Relaxed structures: Fm-3m SrF2(110) on P42/nmc Zn3P2(100)

4 cells of SrF2(110) on 1 of Zn3P2(100), with [1-10] along [010]; the film is strained by −2.1% and −2.1% in the plane and +1.9% along its normal. The learned potential PET-MAD placed the film on the substrate, for up to three pairs of terminations. DFT then relaxed up to 6 Å on each side of the interface, with the rest of the substrate held and the rest of the film rigid, and the same atoms of each slab alone.

The interface (72 F, 48 P, 36 Sr and 72 Zn atoms), relaxed in r2SCAN+rVV10:
228
Lattice="7.9961 0 0 0 11.3062 0 0 0 56" pbc="T T F"
P 1.839 5.68 7.433
P 6.174 5.688 7.439
P 2.176 11.277 7.533
P 5.828 11.275 7.534
Zn 0.004 4.202 7.593
Zn 4.002 1.472 7.819
Zn 4.003 6.363 7.832
Zn 4 9.873 7.809
Zn 0.003 10.644 7.86
Zn 0.013 6.938 8.101
P 0.004 2.759 9.418
P 4.003 2.999 9.527
Zn 2.233 4.597 9.466
Zn 5.778 4.595 9.466
P 4.011 8.226 9.489
Zn 1.818 1.324 9.573
Zn 6.189 1.324 9.573
P 0.014 8.713 9.558
Zn 2.134 9.66 9.683
Zn 5.886 9.661 9.671
Zn 4.002 6.705 11.315
Zn 0.003 7.058 11.338
P 2.069 0.017 11.532
P 5.94 0.014 11.531
Zn 4.005 1.707 11.483
Zn 0.009 3.899 11.472
P 1.908 5.642 11.592
P 6.093 5.642 11.592
Zn 0.008 10.118 11.786
Zn 4.006 10.014 11.856
Zn 1.738 1.206 13.536
Zn 6.259 1.206 13.536
P 0 2.788 13.536
P 3.998 2.774 13.536
Zn 2.259 4.346 13.536
Zn 5.737 4.346 13.536
Zn 1.973 7.309 13.536
Zn 6.023 7.309 13.536
P 3.998 8.427 13.536
P 0 8.518 13.536
Zn 3.998 9.999 15.276
Zn 0 10.1 15.274
Zn 0 3.997 15.509
P 1.969 5.653 15.505
P 6.028 5.653 15.505
P 2.03 0 15.566
P 5.967 0 15.566
Zn 3.998 1.656 15.561
Zn 3.998 6.86 15.797
Zn 0 6.96 15.795
Zn 1.739 1.307 17.535
Zn 6.257 1.307 17.535
P 0 2.879 17.535
P 3.998 2.865 17.535
Zn 2.261 4.447 17.535
Zn 5.736 4.447 17.535
P 3.998 8.441 17.535
P 0 8.532 17.535
Zn 2.025 9.65 17.535
Zn 5.971 9.65 17.535
Zn 3.998 6.86 19.272
Zn 0 6.96 19.274
P 2.03 0 19.503
P 5.967 0 19.503
Zn 3.998 1.656 19.508
Zn 0 3.997 19.559
P 1.969 5.653 19.564
P 6.028 5.653 19.564
Zn 3.998 9.999 19.793
Zn 0 10.1 19.795
Zn 1.738 1.206 21.532
Zn 6.259 1.206 21.532
P 0 2.788 21.532
P 3.998 2.774 21.532
Zn 2.259 4.346 21.532
Zn 5.737 4.346 21.532
Zn 1.973 7.309 21.532
Zn 6.023 7.309 21.532
P 3.998 8.427 21.532
P 0 8.518 21.532
Zn 3.998 9.999 23.272
Zn 0 10.1 23.27
Zn 0 3.997 23.506
P 1.969 5.653 23.501
P 6.028 5.653 23.501
P 2.03 0 23.562
P 5.967 0 23.562
Zn 3.998 1.656 23.558
Zn 3.998 6.86 23.793
Zn 0 6.96 23.791
Zn 1.998 9.605 25.407
Zn 5.998 9.604 25.408
P 0.001 2.839 25.49
P 3.999 2.831 25.537
Zn 2.299 4.471 25.53
Zn 5.692 4.474 25.53
P 3.998 8.474 25.541
Zn 1.753 1.299 25.556
Zn 6.243 1.299 25.557
P 0 8.479 25.592
Zn 7.993 4.154 27.374
Zn 3.997 1.635 27.52
P 2.014 5.731 27.475
P 5.986 5.736 27.472
Zn 0.005 7.016 27.543
Zn 3.998 7.044 27.478
P 2.006 0.024 27.587
P 5.994 0.027 27.591
Zn 4.001 10.049 27.825
Zn 0 10.064 27.824
Zn 2.309 4.017 28.905
Zn 5.672 4.022 28.896
Zn 1.685 1.475 29.402
Zn 6.303 1.48 29.408
P 7.995 3.113 29.55
P 0.002 8.429 29.487
P 4 8.397 29.456
P 3.998 2.641 29.728
Zn 2.009 8.082 30.376
Zn 5.991 8.081 30.375
F 1.881 0.8 31.396
F 6.117 0.805 31.41
Sr 4 10.806 31.677
Sr 0.002 5.138 31.93
Sr 4 5.125 31.932
F 2.006 6.652 31.857
F 5.993 6.652 31.856
Sr 0.001 10.624 31.87
F 2.006 3.902 32.122
F 5.993 3.903 32.122
F 2.063 9.412 32.092
F 5.936 9.411 32.09
F 3.998 0.806 33.746
F 0.004 0.792 33.829
Sr 1.996 2.279 33.862
Sr 6.004 2.276 33.857
F 0.001 3.682 33.989
F 4.001 3.671 33.995
F 0.002 6.497 33.98
F 4 6.467 33.969
Sr 2.02 7.928 34.028
Sr 5.98 7.928 34.028
F 0.001 9.339 33.982
F 4 9.356 34.008
F 2.008 0.887 35.958
F 5.992 0.887 35.956
F 1.998 3.623 36.004
F 6.003 3.622 36.004
Sr 0.002 5.066 36.025
Sr 4.001 5.056 36.029
F 2.007 6.507 36.044
F 5.993 6.507 36.044
Sr 0.002 10.764 36.011
Sr 4 10.759 35.993
F 1.992 9.33 36.056
F 6.008 9.33 36.056
F 0.002 0.826 38.09
F 4 0.826 38.09
Sr 2.001 2.26 38.09
Sr 5.999 2.26 38.09
F 0.002 3.693 38.09
F 4 3.693 38.09
F 0.002 6.479 38.09
F 4 6.479 38.09
Sr 2.001 7.913 38.09
Sr 5.999 7.913 38.09
F 0.002 9.346 38.09
F 4 9.346 38.09
F 2.001 0.867 40.169
F 5.999 0.867 40.169
F 2.001 3.652 40.169
F 6 3.652 40.169
Sr 0.002 5.086 40.169
Sr 4 5.086 40.169
F 2.001 6.52 40.169
F 5.999 6.52 40.169
F 2.001 9.306 40.169
F 6 9.306 40.169
Sr 0.002 10.739 40.169
Sr 4 10.739 40.169
F 0.002 0.826 42.249
F 4 0.826 42.249
Sr 2.001 2.26 42.249
Sr 5.999 2.26 42.249
F 0.002 3.693 42.249
F 4 3.693 42.249
F 0.002 6.479 42.249
F 4 6.479 42.249
Sr 2.001 7.913 42.249
Sr 5.999 7.913 42.249
F 0.002 9.346 42.249
F 4 9.346 42.249
F 2.002 0.87 44.338
F 6 0.87 44.338
F 2.002 3.647 44.339
F 6 3.647 44.339
Sr 0.002 5.086 44.307
Sr 4 5.086 44.307
F 2.002 6.523 44.338
F 6 6.523 44.338
F 2.002 9.3 44.339
F 6 9.3 44.339
Sr 0.002 10.739 44.307
Sr 4 10.739 44.307
F 0.003 0.825 46.384
F 4.001 0.825 46.384
F 0.003 3.693 46.385
F 4.001 3.693 46.385
F 0.003 6.478 46.384
F 4.001 6.478 46.384
F 0.003 9.346 46.385
F 4.001 9.346 46.385
Sr 2 2.259 46.465
Sr 5.998 2.259 46.465
Sr 2 7.913 46.465
Sr 5.998 7.913 46.465
Sr 0.003 5.085 48.342
Sr 4.001 5.085 48.342
Sr 0.003 10.738 48.342
Sr 4.001 10.738 48.342
F 2.003 0.794 48.473
F 6.001 0.794 48.473
F 2.003 3.72 48.48
F 6.001 3.72 48.48
F 2.003 6.447 48.473
F 6.001 6.447 48.473
F 2.003 9.373 48.48
F 6.001 9.373 48.48

The strained slab of Fm-3m SrF2(110) alone (72 F and 36 Sr atoms), relaxed in r2SCAN+rVV10:
108
Lattice="7.9961 0 0 0 11.3062 0 0 0 30.24" pbc="T T F"
F 2.007 0.796 6.814
F 6.004 0.798 6.815
F 2.006 3.722 6.81
F 6.004 3.722 6.81
F 2.006 6.45 6.815
F 6.004 6.451 6.814
F 2.006 9.377 6.811
F 6.004 9.376 6.809
Sr 0.006 5.088 6.946
Sr 4.005 5.088 6.946
Sr 0.006 10.742 6.945
Sr 4.005 10.741 6.945
Sr 2.003 2.264 8.822
Sr 6.002 2.263 8.822
Sr 2.003 7.916 8.821
Sr 6.002 7.916 8.821
F 0.006 0.828 8.904
F 4.004 0.829 8.902
F 0.006 3.697 8.905
F 4.004 3.697 8.904
F 0.006 6.482 8.903
F 4.004 6.482 8.903
F 0.006 9.351 8.904
F 4.004 9.351 8.904
F 2.005 0.873 10.952
F 6.003 0.873 10.952
F 2.005 3.65 10.952
F 6.003 3.65 10.952
Sr 0.005 5.089 10.982
Sr 4.003 5.089 10.982
F 2.005 6.526 10.952
F 6.003 6.526 10.953
F 2.005 9.303 10.951
F 6.003 9.303 10.952
Sr 0.005 10.742 10.982
Sr 4.003 10.742 10.982
F 0.006 0.829 13.041
F 4.004 0.829 13.041
Sr 2.005 2.263 13.041
Sr 6.003 2.263 13.041
F 0.006 3.696 13.041
F 4.004 3.696 13.041
F 0.006 6.482 13.041
F 4.004 6.482 13.041
Sr 2.005 7.916 13.041
Sr 6.003 7.916 13.041
F 0.006 9.349 13.041
F 4.004 9.349 13.041
F 2.005 0.87 15.12
F 6.003 0.87 15.12
F 2.005 3.655 15.121
F 6.003 3.655 15.121
Sr 0.006 5.089 15.12
Sr 4.003 5.089 15.12
F 2.005 6.523 15.12
F 6.003 6.523 15.12
F 2.005 9.309 15.121
F 6.003 9.309 15.121
Sr 0.006 10.742 15.12
Sr 4.003 10.742 15.12
F 0.006 0.829 17.2
F 4.004 0.829 17.2
Sr 2.005 2.263 17.2
Sr 6.003 2.263 17.2
F 0.006 3.696 17.2
F 4.004 3.696 17.2
F 0.006 6.482 17.2
F 4.004 6.482 17.2
Sr 2.005 7.916 17.2
Sr 6.003 7.916 17.2
F 0.006 9.349 17.2
F 4.004 9.349 17.2
F 2.005 0.873 19.289
F 6.003 0.873 19.289
F 2.005 3.65 19.29
F 6.003 3.65 19.29
Sr 0.005 5.089 19.258
Sr 4.003 5.089 19.258
F 2.005 6.526 19.289
F 6.003 6.526 19.289
F 2.005 9.303 19.29
F 6.003 9.303 19.29
Sr 0.005 10.742 19.258
Sr 4.003 10.742 19.258
F 0.006 0.828 21.336
F 4.004 0.828 21.336
F 0.006 3.696 21.336
F 4.004 3.696 21.336
F 0.006 6.481 21.336
F 4.004 6.481 21.336
F 0.006 9.349 21.336
F 4.004 9.349 21.336
Sr 2.003 2.262 21.416
Sr 6.002 2.262 21.416
Sr 2.003 7.916 21.416
Sr 6.002 7.916 21.416
Sr 0.006 5.088 23.293
Sr 4.005 5.088 23.293
Sr 0.006 10.741 23.293
Sr 4.005 10.741 23.293
F 2.006 0.797 23.424
F 6.004 0.797 23.424
F 2.006 3.723 23.431
F 6.005 3.723 23.431
F 2.006 6.45 23.424
F 6.004 6.45 23.424
F 2.006 9.376 23.431
F 6.005 9.376 23.431

The interface (72 F, 48 P, 36 Sr and 72 Zn atoms), relaxed in r2SCAN+rVV10:
228
Lattice="7.9961 0 0 0 11.3062 0 0 0 56" pbc="T T F"
P 3.99 2.56 7.321
P 0.003 3.18 7.367
P 4 8.448 7.437
P 0 8.482 7.419
Zn 1.988 7.54 7.847
Zn 6.008 7.536 7.847
Zn 2.529 4.128 8.117
Zn 5.471 4.112 8.121
Zn 1.491 1.637 8.155
Zn 6.547 1.628 8.176
Zn 0.003 10.111 9.026
Zn 3.995 10.134 8.961
Zn 4.008 1.658 9.537
Zn 0.01 4.201 9.567
P 5.988 5.747 9.607
P 2.014 5.752 9.613
Zn 0.001 7.161 9.625
P 2.012 11.27 9.614
P 5.982 11.266 9.616
Zn 4.002 7.196 9.674
P 3.996 2.827 11.544
P 7.995 2.925 11.536
Zn 1.729 1.329 11.594
Zn 6.274 1.325 11.595
Zn 2.301 4.459 11.591
Zn 5.705 4.453 11.589
P 0.005 8.497 11.572
P 4.004 8.492 11.62
Zn 2.005 9.634 11.628
Zn 6.003 9.634 11.631
Zn 3.998 6.86 13.306
Zn 0 6.96 13.308
P 2.03 0 13.537
P 5.967 0 13.537
Zn 3.998 1.656 13.541
Zn 0 3.997 13.593
P 1.969 5.653 13.598
P 6.028 5.653 13.598
Zn 3.998 9.999 13.827
Zn 0 10.1 13.829
Zn 1.738 1.206 15.566
Zn 6.259 1.206 15.566
P 0 2.788 15.566
P 3.998 2.774 15.566
Zn 2.259 4.346 15.566
Zn 5.737 4.346 15.566
Zn 1.973 7.309 15.566
Zn 6.023 7.309 15.566
P 3.998 8.427 15.566
P 0 8.518 15.566
Zn 3.998 9.999 17.306
Zn 0 10.1 17.304
Zn 0 3.997 17.54
P 1.969 5.653 17.535
P 6.028 5.653 17.535
P 2.03 0 17.596
P 5.967 0 17.596
Zn 3.998 1.656 17.591
Zn 3.998 6.86 17.827
Zn 0 6.96 17.825
Zn 1.739 1.307 19.564
Zn 6.257 1.307 19.564
P 0 2.879 19.564
P 3.998 2.865 19.564
Zn 2.261 4.447 19.564
Zn 5.736 4.447 19.564
P 3.998 8.441 19.564
P 0 8.532 19.564
Zn 2.025 9.65 19.564
Zn 5.971 9.65 19.564
Zn 3.998 6.86 21.302
Zn 0 6.96 21.304
P 2.03 0 21.533
P 5.967 0 21.533
Zn 3.998 1.656 21.538
Zn 0 3.997 21.59
P 1.969 5.653 21.594
P 6.028 5.653 21.594
Zn 3.998 9.999 21.823
Zn 0 10.1 21.825
Zn 1.738 1.206 23.563
Zn 6.259 1.206 23.563
P 0 2.788 23.563
P 3.998 2.774 23.563
Zn 2.259 4.346 23.563
Zn 5.737 4.346 23.563
Zn 1.973 7.309 23.563
Zn 6.023 7.309 23.563
P 3.998 8.427 23.563
P 0 8.518 23.563
Zn 3.997 9.969 25.319
Zn 7.995 10.042 25.35
P 1.952 5.648 25.519
P 6.044 5.648 25.519
Zn 3.996 1.614 25.554
Zn -0.001 3.937 25.626
P 2.034 11.27 25.56
P 5.96 11.27 25.56
Zn 0 7.009 25.777
Zn 3.998 6.81 25.89
Zn 1.733 1.271 27.477
Zn 6.257 1.274 27.477
P 3.997 2.892 27.488
P 7.995 8.617 27.502
Zn 2.209 4.451 27.574
Zn 5.782 4.453 27.574
P 7.995 2.813 27.747
P 3.998 8.372 27.735
Zn 2.037 9.66 27.664
Zn 5.958 9.662 27.664
Zn 7.994 6.785 28.849
Zn 3.996 6.388 29.08
Zn 3.995 1.591 29.369
P 2.09 0.016 29.53
P 5.902 0.017 29.529
P 1.871 5.601 29.612
P 6.12 5.601 29.612
Zn 7.993 4.126 29.733
Zn 3.996 9.973 29.751
Zn 7.994 10.807 30.348
F 3.996 2.872 30.968
F 3.995 9.11 31.622
F 7.992 9.242 31.707
F 7.992 3.388 31.809
Sr 2.01 1.966 32.03
Sr 5.98 1.964 32.031
Sr 1.993 7.62 31.978
Sr 5.995 7.62 31.979
F 7.994 0.619 32.154
F 3.994 6.411 32.315
F 7.992 6.477 32.329
F 3.994 0.72 32.387
F 2.069 3.387 33.994
F 5.918 3.386 33.994
Sr 7.992 4.818 34.015
F 2.004 9.012 34.012
F 5.984 9.012 34.012
F 1.946 0.576 34.142
F 6.043 0.576 34.141
Sr 3.994 4.906 34.145
Sr 7.992 10.438 34.09
Sr 3.994 10.454 34.087
F 1.982 6.236 34.163
F 6.006 6.236 34.163
F 7.991 3.415 36.104
F 7.992 9.069 36.147
F 3.994 0.544 36.157
F 7.992 0.542 36.18
Sr 1.995 1.983 36.152
Sr 5.992 1.983 36.152
F 3.994 3.426 36.158
F 3.994 6.217 36.196
F 7.992 6.188 36.172
Sr 1.984 7.633 36.163
Sr 6.003 7.633 36.163
F 3.994 9.063 36.155
F 1.994 0.589 38.231
F 5.992 0.589 38.231
F 1.994 3.374 38.232
F 5.992 3.374 38.232
Sr 3.993 4.808 38.232
Sr 7.991 4.808 38.232
F 1.994 6.242 38.231
F 5.992 6.242 38.231
F 1.994 9.027 38.232
F 5.992 9.027 38.232
Sr 3.993 10.461 38.232
Sr 7.991 10.461 38.232
F 3.993 0.548 40.311
F 7.991 0.548 40.311
Sr 1.994 1.982 40.311
Sr 5.992 1.982 40.311
F 3.993 3.415 40.311
F 7.991 3.415 40.311
F 3.993 6.201 40.311
F 7.991 6.201 40.311
Sr 1.994 7.635 40.311
Sr 5.992 7.635 40.311
F 3.993 9.068 40.311
F 7.991 9.068 40.311
F 1.994 0.589 42.391
F 5.992 0.589 42.391
F 1.994 3.374 42.391
F 5.992 3.374 42.391
Sr 3.993 4.808 42.391
Sr 7.991 4.808 42.391
F 1.994 6.242 42.391
F 5.992 6.242 42.391
F 1.994 9.027 42.391
F 5.992 9.027 42.391
Sr 3.993 10.461 42.391
Sr 7.991 10.461 42.391
Sr 1.994 1.981 44.449
Sr 5.992 1.981 44.449
Sr 1.994 7.634 44.449
Sr 5.992 7.634 44.449
F 3.994 0.542 44.481
F 7.992 0.542 44.481
F 3.994 3.418 44.48
F 7.992 3.418 44.48
F 3.994 6.195 44.481
F 7.992 6.195 44.481
F 3.994 9.071 44.48
F 7.992 9.071 44.48
F 1.994 0.588 46.527
F 5.992 0.588 46.527
F 1.995 3.373 46.526
F 5.993 3.373 46.526
F 1.994 6.242 46.527
F 5.992 6.242 46.527
F 1.995 9.027 46.526
F 5.993 9.027 46.526
Sr 3.992 4.808 46.607
Sr 7.99 4.808 46.607
Sr 3.992 10.461 46.607
Sr 7.99 10.461 46.607
Sr 1.995 1.98 48.484
Sr 5.993 1.98 48.484
Sr 1.995 7.633 48.484
Sr 5.993 7.633 48.484
F 3.995 0.616 48.622
F 7.993 0.616 48.622
F 3.995 3.342 48.615
F 7.993 3.342 48.615
F 3.995 6.269 48.622
F 7.993 6.269 48.622
F 3.995 8.995 48.615
F 7.993 8.995 48.615

The interface (72 F, 48 P, 36 Sr and 72 Zn atoms), relaxed in r2SCAN+rVV10:
228
Lattice="7.9961 0 0 0 11.3062 0 0 0 56" pbc="T T F"
P 1.868 5.682 6.709
P 6.143 5.693 6.712
Zn 0.001 4.267 6.839
Zn 4.002 6.515 7.02
Zn 0.012 6.919 7.387
P 0 2.755 8.59
P 4.002 2.763 8.585
P 4.002 8.327 8.6
Zn 2.422 4.658 8.714
Zn 5.589 4.655 8.71
P 0.006 8.652 8.862
Zn 1.945 1.69 9.073
Zn 6.054 1.685 9.067
Zn 2.117 9.416 9.185
Zn 5.89 9.411 9.18
Zn 4.002 6.843 10.435
Zn 0.002 6.969 10.527
P 2.046 0.014 10.711
P 5.97 0.012 10.707
Zn 4.006 1.81 10.746
Zn 0.009 3.934 10.683
P 1.957 5.619 10.843
P 6.043 5.62 10.841
Zn 0.01 10.103 11.051
Zn 4.009 10.144 11.237
Zn 1.738 1.206 12.784
Zn 6.259 1.206 12.784
P 0 2.788 12.784
P 3.998 2.774 12.784
Zn 2.259 4.346 12.784
Zn 5.737 4.346 12.784
Zn 1.973 7.309 12.784
Zn 6.023 7.309 12.784
P 3.998 8.427 12.784
P 0 8.518 12.784
Zn 3.998 9.999 14.523
Zn 0 10.1 14.521
P 2.03 0 14.813
P 5.967 0 14.813
Zn 3.998 1.656 14.809
Zn 0 3.997 14.757
P 1.969 5.653 14.752
P 6.028 5.653 14.752
Zn 3.998 6.86 15.044
Zn 0 6.96 15.043
Zn 1.739 1.307 16.782
Zn 6.257 1.307 16.782
P 0 2.879 16.782
P 3.998 2.865 16.782
Zn 2.261 4.447 16.782
Zn 5.736 4.447 16.782
P 3.998 8.441 16.782
P 0 8.532 16.782
Zn 2.025 9.65 16.782
Zn 5.971 9.65 16.782
Zn 3.998 6.86 18.52
Zn 0 6.96 18.521
P 2.03 0 18.75
P 5.967 0 18.75
Zn 3.998 1.656 18.755
Zn 0 3.997 18.807
P 1.969 5.653 18.811
P 6.028 5.653 18.811
Zn 3.998 9.999 19.041
Zn 0 10.1 19.043
Zn 1.738 1.206 20.78
Zn 6.259 1.206 20.78
P 0 2.788 20.78
P 3.998 2.774 20.78
Zn 2.259 4.346 20.78
Zn 5.737 4.346 20.78
Zn 1.973 7.309 20.78
Zn 6.023 7.309 20.78
P 3.998 8.427 20.78
P 0 8.518 20.78
Zn 3.998 9.999 22.519
Zn 0 10.1 22.517
P 1.969 5.653 22.749
P 6.028 5.653 22.749
P 2.03 0 22.809
P 5.967 0 22.809
Zn 3.998 1.656 22.805
Zn 0 3.997 22.753
Zn 3.998 6.86 23.041
Zn 0 6.96 23.039
Zn 1.739 1.307 24.778
Zn 6.257 1.307 24.778
P 0 2.879 24.778
P 3.998 2.865 24.778
Zn 2.261 4.447 24.778
Zn 5.736 4.447 24.778
P 3.998 8.441 24.778
P 0 8.532 24.778
Zn 2.025 9.65 24.778
Zn 5.971 9.65 24.778
Zn 0.001 6.87 26.387
Zn 3.999 6.911 26.535
P 2.033 11.305 26.715
P 5.962 11.305 26.715
Zn 0 3.924 26.801
P 1.984 5.674 26.819
P 6.013 5.674 26.819
Zn 3.998 1.729 26.888
Zn 3.998 10.041 27.233
Zn 0 10.066 27.224
Zn 2.088 4.022 28.466
Zn 5.908 4.022 28.466
Zn 1.918 7.503 28.457
Zn 6.077 7.503 28.457
Zn 1.452 1.037 28.755
Zn 6.545 1.037 28.754
P 3.998 8.322 28.866
P 3.998 2.919 28.98
P 0 2.996 28.974
P 0 8.541 29.046
Zn 3.999 10.091 30.384
P 2.05 0.054 30.705
P 5.948 0.054 30.705
Zn 3.999 1.34 30.678
Zn 0.001 10.346 30.727
F 3.999 9.608 32.524
F 0.001 9.612 32.638
F 4 4.012 32.699
F 0.002 4.096 32.713
F 0.002 6.907 32.709
F 4 6.879 32.692
Sr 2.01 8.19 32.729
Sr 5.99 8.19 32.729
F 3.999 1.385 32.781
Sr 1.93 2.691 32.806
Sr 6.07 2.691 32.805
F 0.002 1.335 32.931
Sr 4 5.427 34.703
Sr 0.002 5.466 34.732
F 2.011 9.636 34.69
F 5.988 9.636 34.69
Sr 0.002 11.103 34.736
Sr 4 11.1 34.692
F 2.027 1.221 34.794
F 5.972 1.221 34.794
F 1.988 4.032 34.809
F 6.011 4.032 34.809
F 2.011 6.884 34.759
F 5.988 6.884 34.759
F 0.002 1.172 36.824
F 4 1.163 36.821
Sr 2.004 2.614 36.844
Sr 5.996 2.614 36.844
F 4 4.049 36.826
F 0.002 4.052 36.833
F 0.002 6.849 36.824
F 4 6.836 36.817
Sr 2.006 8.27 36.828
Sr 5.993 8.27 36.828
F 0.002 9.701 36.808
F 4 9.711 36.789
F 2.001 1.222 38.895
F 5.999 1.222 38.895
F 2.001 4.008 38.895
F 5.999 4.008 38.895
Sr 0.002 5.441 38.895
Sr 4 5.441 38.895
F 2.001 6.875 38.895
F 5.999 6.875 38.895
F 2.001 9.661 38.895
F 5.999 9.661 38.895
Sr 0.002 11.095 38.895
Sr 4 11.095 38.895
F 0.002 1.181 40.975
F 4 1.181 40.975
Sr 2.001 2.615 40.975
Sr 5.999 2.615 40.975
F 0.002 4.048 40.974
F 4 4.048 40.974
F 0.002 6.834 40.975
F 4 6.834 40.975
Sr 2.001 8.268 40.975
Sr 5.999 8.268 40.975
F 0.002 9.701 40.974
F 4 9.701 40.974
F 2.001 1.222 43.054
F 5.999 1.222 43.054
F 2.001 4.008 43.054
F 5.999 4.008 43.054
Sr 0.002 5.441 43.054
Sr 4 5.441 43.054
F 2.001 6.875 43.054
F 5.999 6.875 43.054
F 2.001 9.661 43.054
F 5.999 9.661 43.054
Sr 0.002 11.095 43.054
Sr 4 11.095 43.054
F 0.002 1.175 45.144
F 4 1.175 45.144
Sr 2 2.614 45.112
Sr 5.998 2.614 45.112
F 0.002 4.051 45.144
F 4 4.051 45.144
F 0.002 6.829 45.144
F 4 6.829 45.144
Sr 2 8.268 45.112
Sr 5.998 8.268 45.112
F 0.002 9.704 45.144
F 4 9.704 45.144
F 2.001 1.222 47.19
F 5.999 1.222 47.19
F 2.001 4.007 47.19
F 5.999 4.007 47.19
F 2.001 6.875 47.19
F 5.999 6.875 47.19
F 2.001 9.66 47.19
F 5.999 9.66 47.19
Sr 0.001 5.441 47.27
Sr 3.999 5.441 47.27
Sr 0.001 11.094 47.27
Sr 3.999 11.094 47.27
Sr 2.002 2.613 49.147
Sr 6 2.613 49.147
Sr 2.002 8.267 49.147
Sr 6 8.267 49.147
F 0.004 1.249 49.285
F 4.002 1.249 49.285
F 0.003 3.975 49.279
F 4.001 3.975 49.279
F 0.004 6.902 49.285
F 4.002 6.902 49.285
F 0.003 9.629 49.279
F 4.001 9.629 49.279
